Relaxed structures from a DFT study of C on N's site next to C on Si's site in Si3N4 (P63/m); on the N site with 3 Si at a mean 1.73 Å

They can include metastable forms, forms that only their symmetry keeps from distorting, and reference structures, such as a clean host or a free molecule. Many lattices were held, and may come from another functional. Learned potentials proposed many of the starting structures, and made any amorphous part.

A supercell with the defect (2 C, 95 N and 71 Si atoms, net moment 1 μB), relaxed in HSE06:
168
Lattice="0 -13.173 0 11.4082 -6.5865 0 -3.8027 6.5865 11.6245" pbc="T T T"
N 8.639 -15.364 0.726
Si 5.421 -14.747 0.722
Si 10.031 -14.329 0.726
N 5.198 -13.009 0.72
N 1.359 -11.21 0.731
N 9.001 -11.196 0.723
Si -0.228 -10.504 0.735
Si 7.401 -10.509 0.718
N -0.002 -8.79 0.73
N 4.821 -8.783 0.726
N 7.594 -8.788 0.722
Si 1.592 -8.125 0.728
Si 9.187 -8.115 0.729
Si 6.212 -7.748 0.725
N 1.409 -6.404 0.726
N 9.011 -6.388 0.734
N 5.032 -4.601 0.726
C 3.626 -3.976 0.727
C 3.774 -2.433 0.726
N 0.93 -2.14 0.728
Si 2.372 -1.207 0.729
N 2.894 -4.406 2.003
Si 1.446 -5.408 2.127
N 10.37 -17.579 2.196
Si 7.831 -15.863 2.18
N 6.265 -15.136 2.188
N 2.385 -13.392 2.168
N 9.999 -13.38 2.18
Si 5.181 -12.038 2.167
Si 2.203 -11.666 2.178
Si 9.84 -11.653 2.178
N 3.799 -10.996 2.176
N 6.59 -11.017 2.168
Si 4.013 -9.279 2.178
N 2.43 -8.572 2.177
N 10.008 -8.569 2.192
N 6.173 -6.786 2.169
Si 8.965 -5.436 2.187
Si 5.958 -5.057 2.155
N 0.033 -4.395 2.177
N 7.572 -4.402 2.157
Si 0.188 -2.673 2.183
Si 3.611 -3.9 3.541
N 8.639 -15.364 3.635
Si 5.41 -14.686 3.623
Si 10.031 -14.327 3.633
N 5.214 -12.966 3.634
N 1.366 -11.211 3.634
N 8.989 -11.199 3.628
Si -0.214 -10.49 3.648
Si 7.395 -10.504 3.623
N 0.011 -8.77 3.641
N 4.818 -8.769 3.628
N 7.593 -8.783 3.629
Si 1.605 -8.091 3.622
Si 9.183 -8.106 3.643
Si 6.214 -7.739 3.624
N 1.467 -6.353 3.595
N 9.008 -6.378 3.647
N 5.179 -4.609 3.626
N 1.017 -2.177 3.629
N 3.812 -2.183 3.563
Si 2.417 -1.152 3.623
N 2.791 -4.383 5.018
Si 5.183 -12.014 5.084
Si 2.205 -11.653 5.089
N 3.798 -10.977 5.088
N 6.59 -10.998 5.082
Si 4.012 -9.261 5.083
N 2.429 -8.55 5.081
N -1.405 -6.791 5.088
N 6.191 -6.79 5.079
Si 1.395 -5.415 5.055
Si 8.991 -5.425 5.103
Si -1.589 -5.064 5.086
Si 6.015 -5.064 5.075
N 0.003 -4.388 5.08
N 7.606 -4.39 5.085
Si 0.209 -2.672 5.085
Si 7.82 -2.675 5.087
N -1.377 -1.964 5.093
N 6.234 -1.967 5.082
N 2.393 -0.207 5.081
N -1.017 2.188 5.115
N 8.624 -15.344 6.542
N 5.214 -12.962 6.539
N 1.371 -11.205 6.549
N 8.981 -11.204 6.541
Si 7.397 -10.495 6.538
N 4.822 -8.762 6.535
N 7.608 -8.776 6.538
Si 1.597 -8.095 6.533
Si 9.2 -8.097 6.55
Si -1.38 -7.737 6.545
Si 6.225 -7.739 6.534
N 1.423 -6.367 6.513
N 5.176 -4.615 6.526
Si 3.593 -3.905 6.498
N 1.018 -2.175 6.539
N 3.804 -2.188 6.514
Si 5.396 -1.514 6.533
Si 2.42 -1.152 6.537
Si -0.21 -10.488 6.58
N 0.005 -8.772 6.564
N 9.029 -6.367 6.564
Si 5.185 -12.015 7.995
N 3.802 -10.977 7.997
N 6.588 -10.992 7.994
Si 4.017 -9.262 7.99
N 2.432 -8.551 7.987
N -1.405 -6.793 8.002
N 6.197 -6.79 7.989
Si 1.385 -5.425 7.974
Si -1.594 -5.066 7.999
Si 6.013 -5.063 7.984
N -0.002 -4.39 7.989
N 2.79 -4.406 7.963
N 7.606 -4.388 7.993
Si 0.21 -2.674 7.993
Si 7.814 -2.671 7.995
N -1.372 -1.963 8
N 6.227 -1.967 7.99
N 2.387 -0.205 7.994
Si -2.408 1.172 8.022
Si 2.211 1.521 8
N -1.014 2.206 8.06
N 4.836 -8.778 9.441
N 7.617 -8.771 9.447
Si 1.609 -8.097 9.446
Si 6.228 -7.741 9.443
N 1.416 -6.377 9.428
N 5.185 -4.612 9.441
Si 3.591 -3.917 9.431
N 1.016 -2.183 9.448
N 3.789 -2.197 9.437
Si 5.379 -1.521 9.44
Si 2.411 -1.152 9.45
N 5.201 0.206 9.447
N 1.375 1.976 9.45
Si 7.393 -10.491 9.451
N 0.01 -8.768 9.516
Si -1.385 -7.739 9.46
N -2.434 -4.624 9.453
Si -2.197 -1.504 9.459
N -2.337 0.234 9.482
Si -0.192 2.688 9.538
N -2.786 4.41 9.451
Si 5.161 -12.023 10.905
N 3.769 -10.989 10.925
N 6.567 -10.994 10.9
Si 4.029 -9.276 10.896
N 2.463 -8.547 10.882
N -1.417 -6.805 10.914
N 6.195 -6.793 10.896
Si 1.38 -5.451 10.896
Si -1.599 -5.079 10.909
Si 6.036 -5.066 10.892
N -0.003 -4.409 10.901
N 2.788 -4.429 10.89
N 7.638 -4.394 10.897
Si 0.211 -2.693 10.899
Si 7.793 -2.673 10.897
N -1.372 -1.985 10.903
N 6.205 -1.983 10.89
N 2.37 -0.2 10.906
Si -2.358 1.178 10.949
Si 2.155 1.53 10.921
N -0.909 2.181 11.075
